Relaxed point defects in Pt16Mg24Zn9 (R3m)

Each is one defect in a periodic cell, named by the atoms that it adds and removes. Nearby atoms may have rearranged, and its site needn't be the most stable one. Unless it was free, the lattice is the bulk crystal's, which may come from another functional.

One Pt vacancy (Mg24Pt15Zn9), relaxed in r2SCAN:
48
Lattice="4.2082 7.2888 0 0 -14.5776 0 0 -24.2959 -13.6436" pbc="T T T"
Mg 1.735 -35.016 -13.325
Mg 0 -32.011 -13.325
Mg 2.473 -27.727 -13.325
Zn 0 -29.155 -12.779
Mg 2.511 -30.605 -12.251
Mg 0 -26.256 -12.251
Mg 1.698 -23.316 -12.251
Pt 0 -30.968 -10.857
Pt 1.57 -28.249 -10.857
Pt 2.638 -20.96 -10.857
Mg 2.492 -25.735 -10.581
Mg 0 -21.419 -10.581
Mg 1.717 -18.446 -10.581
Pt 0 -24.296 -10.404
Zn 0 -26.725 -9.385
Zn 2.103 -23.081 -9.385
Zn 2.105 -15.793 -9.385
Pt 0 -29.155 -8.344
Mg 1.714 -20.426 -8.217
Mg 0 -17.458 -8.217
Mg 2.494 -13.138 -8.217
Pt 1.577 -25.207 -7.907
Pt 0 -22.475 -7.907
Pt 2.631 -17.918 -7.907
Mg 1.717 -15.569 -6.523
Mg 0 -12.595 -6.523
Mg 2.491 -8.28 -6.523
Zn 0 -24.296 -5.972
Mg 0 -21.434 -5.445
Mg 1.729 -18.438 -5.445
Mg 2.479 -11.149 -5.445
Pt 2.624 -16.093 -4.022
Pt 0 -11.548 -4.022
Pt 1.584 -8.804 -4.022
Pt 0 -19.437 -3.664
Mg 0 -16.553 -3.747
Mg 1.711 -13.59 -3.747
Mg 2.498 -6.301 -3.747
Zn 2.167 -10.969 -2.57
Zn 0 -7.217 -2.57
Zn 2.042 -3.68 -2.57
Zn 0 -9.718 -1.959
Mg 0 -12.663 -1.384
Mg 2.55 -8.246 -1.384
Mg 1.658 -0.957 -1.384
Pt 1.577 -5.77 -1.052
Pt 0 -3.039 -1.052
Pt 2.631 1.519 -1.052
